Relaxed structures from a DFT study of N at the coincidence interface of Ir(111) with N-terminated TiN(111)

They can include metastable forms and reference structures, such as a clean host or a free molecule. Learned potentials proposed many of the starting structures, and made any amorphous part.

A slab (Ir93N53Ti39), relaxed in r2SCAN with the first 42 atoms held:
185
Lattice="10.8748 0 0 -5.4374 9.4178 0 0 0 32.82" pbc="T T F"
Ti 7.55 0.943 12.436
Ti 2.505 2.425 12.401
Ti 5.468 3.04 12.425
Ti 3.389 5.272 12.439
Ti 1.255 7.512 12.445
Ti 4.16 8.182 12.442
Ti -3.866 8.955 12.449
Ti 4.538 0.226 12.466
Ti -0.409 1.743 12.467
Ti 8.428 3.881 12.514
Ti 0.479 4.67 12.451
Ti 6.262 5.952 12.511
Ti -1.74 6.808 12.533
N 2.851 0.74 13.329
N 0.884 2.955 13.33
N 3.794 3.553 13.324
N 10.812 0.065 13.394
N 5.825 1.366 13.387
N 6.695 4.219 13.409
N -1.159 5.136 13.415
N 1.765 5.807 13.392
N 4.616 6.474 13.442
N -3.465 7.292 13.416
N -0.461 7.974 13.44
N 8.801 2.199 13.454
N 2.506 8.688 13.609
Ir -0.15 0.739 15.307
Ir 2.589 0.84 15.314
Ir 7.947 0.832 15.347
Ir 5.299 0.951 15.302
Ir -1.645 3.09 15.284
Ir 1.109 3.146 15.314
Ir 3.842 3.274 15.309
Ir 6.533 3.368 15.304
Ir -0.319 5.431 15.304
Ir 2.393 5.567 15.305
Ir 5.172 5.687 15.282
Ir -4.112 7.881 15.308
Ir -1.414 7.909 15.284
Ir 1.184 7.924 15.351
Ir 3.858 7.929 15.352
Ir -2.922 5.562 15.462
N 2.924 0.715 6.504
N 5.857 1.442 6.509
N 8.78 2.173 6.516
N 0.831 2.897 6.504
N 3.767 3.619 6.501
N 6.695 4.344 6.516
N -1.259 5.071 6.519
N 1.671 5.795 6.51
N 4.604 6.517 6.514
N -3.348 7.237 6.519
N -0.422 7.96 6.517
N 2.508 8.689 6.512
N 5.434 9.413 6.512
Ti 1.252 1.207 7.239
Ti 4.179 1.925 7.235
Ti 2.092 4.101 7.236
Ti 5.02 4.828 7.249
Ti 2.931 6.999 7.25
Ti 9.197 0.482 7.252
Ti 7.103 2.653 7.256
Ti -0.842 3.378 7.256
Ti -2.929 5.551 7.268
Ti 0 6.269 7.261
Ti 5.859 7.728 7.259
Ti -2.092 8.445 7.256
Ti 0.834 9.167 7.252
N 4.594 0.233 8.787
N 7.529 0.961 8.792
N -0.42 1.693 8.786
N 2.508 2.41 8.778
N 5.444 3.137 8.788
N 8.366 3.868 8.808
N 0.41 4.59 8.793
N 3.35 5.306 8.783
N 6.28 6.029 8.807
N -1.682 6.755 8.812
N 1.251 7.483 8.794
N 4.181 8.205 8.792
N -3.767 8.923 8.794
Ti 10.839 0.026 9.909
Ti 2.919 0.705 9.874
Ti 5.848 1.399 9.902
Ti 8.75 2.166 9.927
Ti 0.819 2.91 9.877
Ti 3.782 3.62 9.865
Ti 6.695 4.333 9.918
Ti -1.253 5.077 9.927
Ti 1.712 5.804 9.904
Ti 4.616 6.544 9.922
Ti -3.357 7.244 9.926
Ti -0.401 7.939 9.932
Ti 2.51 8.685 9.913
N 9.194 0.479 11.139
N 1.239 1.211 11.084
N 4.182 1.914 11.078
N 7.115 2.635 11.124
N -0.84 3.384 11.118
N 2.102 4.109 11.08
N 5.027 4.821 11.108
N 0.012 6.287 11.13
N 2.932 7.006 11.136
N 5.836 7.729 11.127
N -2.101 8.445 11.12
N 0.84 9.165 11.138
N -2.93 5.551 11.16
Ir 1.197 0.071 17.506
Ir 3.902 0.081 17.518
Ir 6.591 0.083 17.528
Ir 9.327 0.067 17.527
Ir -0.2 2.396 17.506
Ir 2.517 2.424 17.497
Ir 7.92 2.411 17.498
Ir 5.214 2.458 17.502
Ir -1.569 4.729 17.541
Ir 1.137 4.747 17.506
Ir 3.849 4.791 17.507
Ir 6.553 4.807 17.537
Ir -0.174 7.115 17.514
Ir 2.507 7.118 17.531
Ir -2.875 7.15 17.547
Ir 5.239 7.164 17.499
Ir 1.161 1.638 19.725
Ir 3.878 1.649 19.742
Ir 6.594 1.648 19.714
Ir 9.31 1.634 19.721
Ir -0.209 3.992 19.729
Ir 2.513 3.999 19.742
Ir 5.237 4 19.744
Ir 7.95 3.991 19.731
Ir -1.565 6.343 19.749
Ir 1.159 6.346 19.737
Ir 6.59 6.346 19.731
Ir 3.872 6.353 19.732
Ir -2.914 8.69 19.743
Ir -0.186 8.708 19.741
Ir 2.519 8.701 19.722
Ir 5.238 8.697 19.711
Ir -0.198 0.851 21.939
Ir 1.167 3.198 21.948
Ir -4.272 7.919 21.947
Ir 2.522 0.861 21.955
Ir 5.242 0.856 21.958
Ir 7.96 0.853 21.956
Ir -1.565 3.203 21.952
Ir 3.874 3.206 21.969
Ir 6.58 3.216 21.95
Ir -0.193 5.546 21.967
Ir -2.92 5.561 21.96
Ir 2.513 5.568 21.973
Ir 5.234 5.569 21.971
Ir -1.559 7.913 21.982
Ir 1.168 7.924 21.972
Ir 3.883 7.912 21.955
Ir 1.155 0.066 24.126
Ir -1.569 4.758 24.149
Ir -2.916 7.129 24.14
Ir -0.175 7.14 24.15
Ir 3.915 0.063 24.161
Ir 6.614 0.084 24.15
Ir 9.327 0.076 24.162
Ir -0.233 2.391 24.165
Ir 2.539 2.432 24.153
Ir 7.948 2.429 24.155
Ir 5.23 2.473 24.196
Ir 1.171 4.787 24.162
Ir 3.875 4.788 24.206
Ir 6.535 4.784 24.189
Ir 2.534 7.121 24.201
Ir 5.198 7.102 24.202
Ir 1.187 1.585 26.29
Ir 3.856 1.611 26.304
Ir 6.616 1.806 26.301
Ir -0.271 3.928 26.287
Ir 2.363 3.896 26.297
Ir 7.91 3.98 26.286
Ir -1.603 6.296 26.322
Ir 6.694 6.439 26.29
Ir -2.88 8.713 26.326
Ir 5.231 8.747 26.282
Ir 1.083 6.17 26.398
Ir -0.192 8.765 26.408
Ir 2.679 9.065 26.402
N 1.454 7.855 27.142

A slab (Ir93N53Ti39), relaxed in r2SCAN with the first 42 atoms held:
185
Lattice="10.8748 0 0 -5.4374 9.4178 0 0 0 32.82" pbc="T T F"
Ti 7.55 0.943 12.436
Ti 2.505 2.425 12.401
Ti 5.468 3.04 12.425
Ti 3.389 5.272 12.439
Ti 1.255 7.512 12.445
Ti 4.16 8.182 12.442
Ti -3.866 8.955 12.449
Ti 4.538 0.226 12.466
Ti -0.409 1.743 12.467
Ti 8.428 3.881 12.514
Ti 0.479 4.67 12.451
Ti 6.262 5.952 12.511
Ti -1.74 6.808 12.533
N 2.851 0.74 13.329
N 0.884 2.955 13.33
N 3.794 3.553 13.324
N 10.812 0.065 13.394
N 5.825 1.366 13.387
N 6.695 4.219 13.409
N -1.159 5.136 13.415
N 1.765 5.807 13.392
N 4.616 6.474 13.442
N -3.465 7.292 13.416
N -0.461 7.974 13.44
N 8.801 2.199 13.454
N 2.506 8.688 13.609
Ir -0.15 0.739 15.307
Ir 2.589 0.84 15.314
Ir 7.947 0.832 15.347
Ir 5.299 0.951 15.302
Ir -1.645 3.09 15.284
Ir 1.109 3.146 15.314
Ir 3.842 3.274 15.309
Ir 6.533 3.368 15.304
Ir -0.319 5.431 15.304
Ir 2.393 5.567 15.305
Ir 5.172 5.687 15.282
Ir -4.112 7.881 15.308
Ir -1.414 7.909 15.284
Ir 1.184 7.924 15.351
Ir 3.858 7.929 15.352
Ir -2.922 5.562 15.462
N 8.789 2.162 4.314
N 8.769 2.131 5.407
N 10.833 0 6.53
N 2.903 0.713 6.49
N 5.882 1.474 6.531
N 0.784 2.908 6.526
N 3.763 3.615 6.472
N 6.707 4.299 6.537
N -1.244 5.034 6.54
N 1.668 5.798 6.478
N 4.608 6.516 6.483
N -3.336 7.221 6.502
N -0.416 7.979 6.501
N 2.536 8.721 6.527
Ti 1.228 1.209 7.25
Ti 4.147 1.917 7.229
Ti 2.106 4.109 7.226
Ti 5.003 4.838 7.238
Ti 2.928 6.981 7.237
Ti 5.882 7.703 7.249
Ti -2.919 5.53 7.275
Ti 0.01 6.303 7.252
Ti -2.092 8.445 7.252
Ti 0.845 9.187 7.259
Ti 9.244 0.296 7.495
Ti 6.924 2.705 7.505
Ti -0.705 3.516 7.51
N -0.449 1.698 8.745
N 5.441 3.139 8.742
N 0.418 4.591 8.744
N 3.348 5.306 8.741
N 4.176 8.206 8.74
N 4.594 0.233 8.774
N 7.544 0.977 8.752
N 2.512 2.401 8.761
N 8.372 3.84 8.763
N 6.282 6.04 8.789
N -1.685 6.755 8.8
N 1.242 7.481 8.776
N -3.767 8.924 8.783
Ti -0.018 0.045 9.945
Ti 2.934 0.709 9.867
Ti 5.862 1.369 9.939
Ti 8.76 2.172 9.938
Ti 0.837 2.872 9.921
Ti 3.814 3.623 9.864
Ti 1.685 5.777 9.887
Ti 4.597 6.576 9.907
Ti -3.364 7.259 9.918
Ti -0.411 7.932 9.927
Ti 2.475 8.693 9.946
Ti 6.719 4.366 9.955
Ti -1.29 5.085 9.97
N 9.192 0.479 11.143
N 1.254 1.209 11.098
N 4.176 1.919 11.077
N 7.115 2.639 11.124
N -0.837 3.383 11.121
N 2.11 4.115 11.076
N 5.018 4.825 11.104
N 0.017 6.288 11.129
N 2.931 6.999 11.129
N 5.833 7.722 11.127
N -2.102 8.445 11.117
N -2.935 5.564 11.174
N 0.828 9.155 11.154
Ir 1.195 0.067 17.504
Ir 3.9 0.079 17.517
Ir 6.59 0.082 17.528
Ir 9.326 0.064 17.526
Ir -0.204 2.393 17.505
Ir 2.516 2.42 17.495
Ir 7.919 2.41 17.498
Ir 5.213 2.455 17.503
Ir -1.571 4.727 17.542
Ir 1.135 4.745 17.503
Ir 3.848 4.791 17.509
Ir 6.551 4.806 17.538
Ir -2.877 7.148 17.546
Ir -0.175 7.113 17.513
Ir 2.506 7.118 17.531
Ir 5.238 7.162 17.499
Ir 1.155 1.637 19.725
Ir 3.872 1.645 19.742
Ir 6.591 1.645 19.716
Ir 9.309 1.632 19.722
Ir -0.21 3.986 19.728
Ir 2.509 3.987 19.735
Ir 5.234 3.996 19.744
Ir 7.948 3.988 19.732
Ir -1.568 6.342 19.747
Ir 1.158 6.338 19.734
Ir 6.587 6.345 19.732
Ir 3.871 6.35 19.734
Ir -2.92 8.693 19.741
Ir -0.189 8.707 19.741
Ir 2.518 8.698 19.721
Ir 5.238 8.699 19.714
Ir -0.21 0.852 21.95
Ir -4.278 7.92 21.947
Ir 2.512 0.86 21.963
Ir 5.242 0.851 21.958
Ir 7.955 0.851 21.954
Ir -1.57 3.202 21.957
Ir 1.163 3.204 21.955
Ir 3.874 3.2 21.971
Ir 6.58 3.21 21.953
Ir -0.2 5.548 21.962
Ir -2.923 5.56 21.961
Ir 2.513 5.568 21.967
Ir 5.235 5.562 21.972
Ir -1.564 7.91 21.976
Ir 1.164 7.919 21.963
Ir 3.878 7.907 21.953
Ir 1.132 0.064 24.147
Ir 3.891 0.068 24.145
Ir 1.174 4.784 24.148
Ir -2.927 7.13 24.139
Ir -0.192 7.14 24.142
Ir 6.608 0.076 24.161
Ir 9.312 0.072 24.175
Ir -0.238 2.403 24.189
Ir 2.53 2.43 24.16
Ir 7.952 2.419 24.179
Ir 5.228 2.465 24.197
Ir -1.58 4.757 24.152
Ir 3.879 4.78 24.199
Ir 6.541 4.771 24.197
Ir 2.55 7.106 24.193
Ir 5.206 7.092 24.191
Ir 1.174 1.599 26.3
Ir 3.845 1.604 26.306
Ir 6.617 1.667 26.286
Ir 2.385 3.915 26.294
Ir -0.227 4.027 26.299
Ir 7.923 3.957 26.29
Ir -1.55 6.344 26.324
Ir 1.112 6.336 26.303
Ir 6.707 6.415 26.292
Ir -2.915 8.71 26.327
Ir -0.168 8.719 26.328
Ir 2.554 8.705 26.285
Ir 5.191 8.693 26.289

A slab (Ir92N53Ti39), relaxed in r2SCAN with the first 42 atoms held:
184
Lattice="10.8748 0 0 -5.4374 9.4178 0 0 0 32.82" pbc="T T F"
Ti 7.55 0.943 12.436
Ti 2.505 2.425 12.401
Ti 5.468 3.04 12.425
Ti 3.389 5.272 12.439
Ti 1.255 7.512 12.445
Ti 4.16 8.182 12.442
Ti -3.866 8.955 12.449
Ti 4.538 0.226 12.466
Ti -0.409 1.743 12.467
Ti 8.428 3.881 12.514
Ti 0.479 4.67 12.451
Ti 6.262 5.952 12.511
Ti -1.74 6.808 12.533
N 2.851 0.74 13.329
N 0.884 2.955 13.33
N 3.794 3.553 13.324
N 10.812 0.065 13.394
N 5.825 1.366 13.387
N 6.695 4.219 13.409
N -1.159 5.136 13.415
N 1.765 5.807 13.392
N 4.616 6.474 13.442
N -3.465 7.292 13.416
N -0.461 7.974 13.44
N 8.801 2.199 13.454
N 2.506 8.688 13.609
Ir -0.15 0.739 15.307
Ir 2.589 0.84 15.314
Ir 7.947 0.832 15.347
Ir 5.299 0.951 15.302
Ir -1.645 3.09 15.284
Ir 1.109 3.146 15.314
Ir 3.842 3.274 15.309
Ir 6.533 3.368 15.304
Ir -0.319 5.431 15.304
Ir 2.393 5.567 15.305
Ir 5.172 5.687 15.282
Ir -4.112 7.881 15.308
Ir -1.414 7.909 15.284
Ir 1.184 7.924 15.351
Ir 3.858 7.929 15.352
Ir -2.922 5.562 15.462
N 2.925 0.716 6.504
N 5.857 1.442 6.509
N 8.781 2.174 6.516
N 0.832 2.898 6.504
N 3.768 3.619 6.5
N 6.696 4.344 6.516
N -1.258 5.071 6.519
N 1.672 5.795 6.51
N 4.605 6.518 6.514
N -3.347 7.238 6.519
N -0.422 7.961 6.517
N 2.509 8.69 6.512
N 5.435 9.413 6.511
Ti 1.253 1.207 7.239
Ti 4.18 1.926 7.234
Ti 2.093 4.101 7.235
Ti 5.021 4.828 7.249
Ti 2.931 7 7.25
Ti 9.198 0.483 7.252
Ti 7.104 2.654 7.256
Ti -0.841 3.379 7.255
Ti -2.928 5.551 7.268
Ti 0.001 6.269 7.261
Ti 5.859 7.729 7.258
Ti -2.091 8.445 7.256
Ti 0.834 9.168 7.251
N 4.594 0.233 8.787
N 7.529 0.961 8.792
N -0.42 1.693 8.786
N 2.508 2.411 8.778
N 5.444 3.137 8.788
N 8.366 3.868 8.808
N 0.41 4.59 8.793
N 3.35 5.306 8.782
N 6.28 6.03 8.807
N -1.681 6.755 8.812
N 1.252 7.483 8.793
N 4.181 8.206 8.792
N -3.766 8.923 8.794
Ti 10.839 0.026 9.909
Ti 2.92 0.705 9.874
Ti 5.849 1.399 9.902
Ti 8.75 2.166 9.927
Ti 0.819 2.911 9.877
Ti 3.782 3.62 9.864
Ti 6.695 4.333 9.919
Ti -1.253 5.076 9.927
Ti 1.712 5.804 9.905
Ti 4.616 6.544 9.921
Ti -3.357 7.245 9.926
Ti -0.401 7.938 9.931
Ti 2.511 8.685 9.914
N 9.194 0.479 11.139
N 1.239 1.211 11.084
N 4.182 1.914 11.078
N 7.115 2.634 11.124
N -0.84 3.384 11.118
N 2.101 4.108 11.08
N 5.026 4.822 11.108
N 0.012 6.287 11.13
N 2.932 7.006 11.136
N 5.837 7.729 11.126
N -2.101 8.445 11.119
N 0.84 9.165 11.138
N -2.93 5.55 11.159
Ir 1.196 0.067 17.503
Ir 3.902 0.077 17.516
Ir 6.591 0.082 17.526
Ir 9.328 0.066 17.527
Ir -0.202 2.394 17.502
Ir 2.518 2.42 17.494
Ir 7.921 2.411 17.499
Ir 5.215 2.456 17.501
Ir -1.57 4.727 17.543
Ir 1.135 4.746 17.502
Ir 3.85 4.791 17.505
Ir 6.555 4.81 17.545
Ir -0.176 7.114 17.513
Ir 2.509 7.117 17.53
Ir 5.243 7.16 17.507
Ir -2.871 7.149 17.554
Ir 1.159 1.643 19.726
Ir 3.875 1.65 19.739
Ir 6.594 1.644 19.714
Ir 9.312 1.634 19.722
Ir -0.203 3.984 19.728
Ir 2.512 3.988 19.738
Ir 5.234 3.994 19.74
Ir 7.956 3.982 19.735
Ir 1.163 6.338 19.732
Ir 6.585 6.342 19.746
Ir 3.87 6.351 19.73
Ir -2.919 8.704 19.744
Ir -0.191 8.705 19.736
Ir 2.521 8.7 19.718
Ir 5.238 8.709 19.717
Ir -1.556 6.338 19.754
Ir 5.241 0.851 21.949
Ir -4.277 7.914 21.937
Ir 2.516 0.85 21.957
Ir -0.198 0.852 21.958
Ir 7.961 0.855 21.952
Ir -1.564 3.211 21.964
Ir 1.172 3.21 21.962
Ir 3.873 3.196 21.969
Ir 6.583 3.209 21.955
Ir -2.928 5.564 21.951
Ir -0.205 5.556 21.958
Ir 2.51 5.568 21.965
Ir 5.24 5.566 21.97
Ir -1.559 7.913 21.988
Ir 1.164 7.92 21.955
Ir 3.877 7.91 21.954
Ir 3.881 0.077 24.135
Ir 6.617 0.083 24.137
Ir -0.193 2.428 24.147
Ir 3.882 4.781 24.135
Ir -2.926 7.128 24.131
Ir -0.19 7.127 24.133
Ir 1.146 0.089 24.164
Ir 9.319 0.073 24.17
Ir 7.958 2.425 24.174
Ir 2.523 2.464 24.217
Ir 5.212 2.471 24.196
Ir -1.553 4.754 24.169
Ir 1.195 4.762 24.204
Ir 6.551 4.771 24.188
Ir 2.549 7.09 24.192
Ir 5.212 7.103 24.181
Ir 3.949 1.51 26.297
Ir 6.632 1.674 26.279
Ir 7.893 3.97 26.28
Ir -1.575 6.343 26.322
Ir 6.692 6.407 26.284
Ir 1.084 6.472 26.295
Ir -2.929 8.691 26.324
Ir -0.171 8.717 26.319
Ir 2.569 8.712 26.278
Ir 5.186 8.662 26.28
Ir 1.249 1.553 26.388
Ir -0.235 4.113 26.388
N 0.619 2.896 27.424

A slab (Ir92N53Ti39), relaxed in r2SCAN with the first 42 atoms held:
184
Lattice="10.8748 0 0 -5.4374 9.4178 0 0 0 32.82" pbc="T T F"
Ti 7.55 0.943 12.436
Ti 2.505 2.425 12.401
Ti 5.468 3.04 12.425
Ti 3.389 5.272 12.439
Ti 1.255 7.512 12.445
Ti 4.16 8.182 12.442
Ti -3.866 8.955 12.449
Ti 4.538 0.226 12.466
Ti -0.409 1.743 12.467
Ti 8.428 3.881 12.514
Ti 0.479 4.67 12.451
Ti 6.262 5.952 12.511
Ti -1.74 6.808 12.533
N 2.851 0.74 13.329
N 0.884 2.955 13.33
N 3.794 3.553 13.324
N 10.812 0.065 13.394
N 5.825 1.366 13.387
N 6.695 4.219 13.409
N -1.159 5.136 13.415
N 1.765 5.807 13.392
N 4.616 6.474 13.442
N -3.465 7.292 13.416
N -0.461 7.974 13.44
N 8.801 2.199 13.454
N 2.506 8.688 13.609
Ir -0.15 0.739 15.307
Ir 2.589 0.84 15.314
Ir 7.947 0.832 15.347
Ir 5.299 0.951 15.302
Ir -1.645 3.09 15.284
Ir 1.109 3.146 15.314
Ir 3.842 3.274 15.309
Ir 6.533 3.368 15.304
Ir -0.319 5.431 15.304
Ir 2.393 5.567 15.305
Ir 5.172 5.687 15.282
Ir -4.112 7.881 15.308
Ir -1.414 7.909 15.284
Ir 1.184 7.924 15.351
Ir 3.858 7.929 15.352
Ir -2.922 5.562 15.462
N 2.925 0.716 6.504
N 5.857 1.442 6.509
N 8.78 2.174 6.516
N 0.831 2.898 6.504
N 3.767 3.619 6.501
N 6.696 4.344 6.516
N -1.258 5.071 6.519
N 1.671 5.795 6.51
N 4.605 6.518 6.514
N -3.348 7.238 6.519
N -0.422 7.961 6.517
N 2.509 8.69 6.512
N 5.434 9.413 6.512
Ti 1.253 1.207 7.239
Ti 4.18 1.926 7.234
Ti 2.092 4.101 7.236
Ti 5.021 4.828 7.249
Ti 9.198 0.483 7.252
Ti 7.104 2.654 7.256
Ti -0.842 3.379 7.256
Ti -2.929 5.551 7.268
Ti 0.001 6.269 7.261
Ti 2.931 7 7.25
Ti 5.859 7.729 7.259
Ti -2.092 8.445 7.256
Ti 0.834 9.168 7.252
N 4.594 0.233 8.787
N 7.529 0.962 8.792
N -0.42 1.693 8.787
N 2.508 2.411 8.778
N 5.444 3.137 8.788
N 8.366 3.868 8.808
N 0.41 4.591 8.793
N 3.35 5.306 8.783
N 6.28 6.03 8.807
N -1.681 6.755 8.812
N 1.252 7.483 8.794
N 4.181 8.206 8.792
N -3.766 8.923 8.794
Ti 10.838 0.027 9.909
Ti 2.919 0.706 9.874
Ti 5.848 1.399 9.902
Ti 8.75 2.167 9.927
Ti 0.819 2.911 9.877
Ti 3.781 3.621 9.865
Ti 6.695 4.334 9.919
Ti -1.253 5.076 9.928
Ti 1.711 5.805 9.905
Ti 4.616 6.545 9.922
Ti -3.357 7.245 9.926
Ti -0.402 7.939 9.931
Ti 2.51 8.686 9.914
N 9.194 0.479 11.139
N 1.239 1.211 11.084
N 4.182 1.914 11.078
N 7.115 2.635 11.124
N -0.84 3.385 11.119
N 2.102 4.109 11.08
N 5.026 4.821 11.109
N 0.012 6.288 11.13
N 2.932 7.006 11.136
N 5.836 7.729 11.127
N -2.102 8.445 11.119
N 0.84 9.166 11.138
N -2.93 5.551 11.16
Ir 1.195 0.067 17.503
Ir 3.9 0.081 17.516
Ir 6.588 0.081 17.525
Ir 9.325 0.065 17.525
Ir -0.203 2.393 17.514
Ir 2.515 2.42 17.497
Ir 7.919 2.41 17.5
Ir 5.211 2.455 17.5
Ir -1.567 4.729 17.546
Ir 1.135 4.743 17.506
Ir 3.847 4.789 17.508
Ir 6.551 4.806 17.538
Ir -2.876 7.148 17.545
Ir -0.175 7.115 17.514
Ir 2.507 7.116 17.528
Ir 5.238 7.162 17.499
Ir 1.159 1.632 19.738
Ir 3.876 1.639 19.747
Ir 6.588 1.644 19.713
Ir 9.3 1.63 19.728
Ir -0.211 3.994 19.735
Ir 2.518 3.981 19.741
Ir 5.232 3.994 19.74
Ir 7.939 3.99 19.726
Ir -1.568 6.348 19.747
Ir 1.159 6.341 19.729
Ir 6.585 6.347 19.729
Ir 3.872 6.35 19.73
Ir -2.919 8.694 19.738
Ir -0.192 8.709 19.744
Ir 2.517 8.698 19.713
Ir 5.238 8.701 19.71
Ir 7.957 0.855 21.948
Ir -1.571 3.21 21.945
Ir -4.278 7.921 21.946
Ir 3.873 7.904 21.946
Ir -0.215 0.849 21.952
Ir 5.241 0.844 21.973
Ir 2.504 0.863 21.963
Ir 1.157 3.211 21.954
Ir 3.867 3.194 21.978
Ir 6.581 3.207 21.956
Ir -2.924 5.566 21.958
Ir -0.202 5.552 21.96
Ir 2.51 5.566 21.959
Ir 5.234 5.557 21.967
Ir -1.561 7.915 21.983
Ir 1.158 7.918 21.96
Ir 1.128 0.077 24.137
Ir -1.569 4.768 24.124
Ir 1.17 4.782 24.133
Ir -2.91 7.149 24.14
Ir 3.915 0.065 24.192
Ir 6.595 0.065 24.176
Ir 9.301 0.068 24.155
Ir -0.25 2.408 24.169
Ir 2.53 2.413 24.176
Ir 5.23 2.424 24.196
Ir 7.96 2.423 24.162
Ir 3.878 4.773 24.196
Ir 6.537 4.757 24.194
Ir 2.536 7.11 24.171
Ir 5.205 7.084 24.166
Ir -0.19 7.17 24.179
Ir 1.075 1.606 26.285
Ir 2.346 3.923 26.296
Ir 8.004 3.984 26.273
Ir -0.224 4.066 26.285
Ir -1.577 6.331 26.289
Ir 1.192 6.356 26.279
Ir 6.7 6.388 26.28
Ir 2.618 8.584 26.305
Ir -3.016 8.689 26.298
Ir 5.187 8.652 26.28
Ir 3.718 1.632 26.372
Ir 6.971 1.561 26.376
N 5.344 1.456 27.13

A slab (Ir93N53Ti39), relaxed in r2SCAN with the first 42 atoms held:
185
Lattice="10.8748 0 0 -5.4374 9.4178 0 0 0 32.82" pbc="T T F"
Ti 7.55 0.943 12.436
Ti 2.505 2.425 12.401
Ti 5.468 3.04 12.425
Ti 3.389 5.272 12.439
Ti 1.255 7.512 12.445
Ti 4.16 8.182 12.442
Ti -3.866 8.955 12.449
Ti 4.538 0.226 12.466
Ti -0.409 1.743 12.467
Ti 8.428 3.881 12.514
Ti 0.479 4.67 12.451
Ti 6.262 5.952 12.511
Ti -1.74 6.808 12.533
N 2.851 0.74 13.329
N 0.884 2.955 13.33
N 3.794 3.553 13.324
N 10.812 0.065 13.394
N 5.825 1.366 13.387
N 6.695 4.219 13.409
N -1.159 5.136 13.415
N 1.765 5.807 13.392
N 4.616 6.474 13.442
N -3.465 7.292 13.416
N -0.461 7.974 13.44
N 8.801 2.199 13.454
N 2.506 8.688 13.609
Ir -0.15 0.739 15.307
Ir 2.589 0.84 15.314
Ir 7.947 0.832 15.347
Ir 5.299 0.951 15.302
Ir -1.645 3.09 15.284
Ir 1.109 3.146 15.314
Ir 3.842 3.274 15.309
Ir 6.533 3.368 15.304
Ir -0.319 5.431 15.304
Ir 2.393 5.567 15.305
Ir 5.172 5.687 15.282
Ir -4.112 7.881 15.308
Ir -1.414 7.909 15.284
Ir 1.184 7.924 15.351
Ir 3.858 7.929 15.352
Ir -2.922 5.562 15.462
N 2.925 0.715 6.504
N 5.857 1.442 6.509
N 8.78 2.174 6.516
N 0.831 2.898 6.504
N 3.767 3.619 6.501
N 6.696 4.344 6.516
N -1.258 5.071 6.519
N 1.671 5.795 6.51
N 4.605 6.518 6.514
N -3.348 7.238 6.519
N -0.422 7.961 6.517
N 2.509 8.69 6.512
N 5.434 9.413 6.512
Ti 1.253 1.207 7.239
Ti 4.18 1.926 7.235
Ti 2.092 4.101 7.236
Ti 5.021 4.828 7.249
Ti 2.931 7 7.25
Ti 9.198 0.482 7.252
Ti 7.104 2.654 7.256
Ti -0.841 3.379 7.256
Ti -2.929 5.551 7.268
Ti 0.001 6.269 7.261
Ti 5.859 7.729 7.259
Ti -2.091 8.445 7.256
Ti 0.834 9.168 7.252
N 4.594 0.233 8.787
N 7.529 0.961 8.792
N -0.42 1.693 8.787
N 2.508 2.411 8.778
N 5.444 3.137 8.788
N 8.366 3.868 8.808
N 0.41 4.591 8.793
N 3.35 5.306 8.783
N 6.28 6.03 8.807
N -1.681 6.755 8.812
N 1.252 7.483 8.794
N 4.181 8.206 8.792
N -3.767 8.923 8.794
Ti 10.839 0.026 9.909
Ti 2.92 0.706 9.874
Ti 5.849 1.399 9.902
Ti 8.75 2.167 9.926
Ti 0.819 2.91 9.877
Ti 3.782 3.62 9.865
Ti 6.695 4.334 9.919
Ti -1.253 5.077 9.928
Ti 1.711 5.804 9.904
Ti 4.616 6.544 9.922
Ti -3.357 7.244 9.926
Ti -0.401 7.939 9.932
Ti 2.511 8.685 9.913
N 9.194 0.479 11.139
N 1.239 1.211 11.084
N 4.182 1.914 11.078
N 7.115 2.635 11.124
N -0.839 3.384 11.118
N 2.102 4.109 11.08
N 5.026 4.821 11.108
N 0.012 6.288 11.13
N 2.932 7.006 11.136
N 5.836 7.729 11.127
N -2.101 8.446 11.119
N 0.84 9.166 11.138
N -2.929 5.551 11.16
Ir 1.195 0.066 17.503
Ir 3.902 0.079 17.518
Ir 6.591 0.081 17.532
Ir 9.324 0.063 17.528
Ir -0.204 2.393 17.504
Ir 2.517 2.421 17.495
Ir 7.919 2.41 17.499
Ir 5.213 2.457 17.503
Ir -1.57 4.727 17.541
Ir 1.136 4.745 17.504
Ir 3.849 4.792 17.507
Ir 6.552 4.807 17.537
Ir -2.875 7.149 17.547
Ir -0.174 7.113 17.514
Ir 2.508 7.117 17.533
Ir 5.238 7.162 17.502
Ir 1.156 1.636 19.723
Ir 3.872 1.647 19.741
Ir 9.308 1.635 19.721
Ir 6.588 1.652 19.712
Ir -0.209 3.984 19.725
Ir 2.513 3.987 19.735
Ir 5.236 4 19.745
Ir 7.949 3.992 19.732
Ir 1.156 6.333 19.734
Ir 3.88 6.346 19.739
Ir 6.594 6.347 19.733
Ir -2.922 8.693 19.744
Ir -0.195 8.704 19.744
Ir 2.515 8.695 19.72
Ir 5.241 8.699 19.715
Ir -1.569 6.341 19.75
Ir 7.95 0.84 21.942
Ir -0.212 0.851 21.947
Ir 3.872 7.909 21.949
Ir 2.513 0.864 21.961
Ir 5.241 0.851 21.952
Ir -1.572 3.199 21.958
Ir 1.165 3.206 21.952
Ir 3.88 3.205 21.969
Ir 6.583 3.208 21.956
Ir -0.197 5.55 21.963
Ir -2.92 5.559 21.968
Ir 2.518 5.568 21.964
Ir 5.236 5.571 21.984
Ir -4.285 7.922 21.959
Ir -1.562 7.911 21.977
Ir 1.161 7.912 21.956
Ir 1.133 0.075 24.144
Ir 3.89 0.068 24.141
Ir 6.594 0.059 24.142
Ir 2.543 2.439 24.15
Ir -2.928 7.127 24.132
Ir 9.296 0.079 24.153
Ir -0.234 2.404 24.167
Ir 7.946 2.408 24.164
Ir 5.241 2.471 24.196
Ir -1.579 4.751 24.152
Ir 1.174 4.783 24.151
Ir 3.891 4.782 24.2
Ir 6.568 4.785 24.193
Ir -0.214 7.12 24.163
Ir 2.548 7.102 24.188
Ir 5.205 7.096 24.242
Ir 1.183 1.639 26.291
Ir 3.881 1.634 26.303
Ir 6.626 1.6 26.274
Ir 2.44 3.938 26.284
Ir -0.168 3.954 26.301
Ir 1.103 6.317 26.305
Ir -0.18 8.686 26.326
Ir 2.546 8.698 26.279
Ir -2.897 8.817 26.317
Ir 5.136 8.786 26.293
Ir 8.08 3.705 26.402
Ir -1.532 6.348 26.428
Ir 6.63 6.623 26.358
N 7.749 5.354 27.22
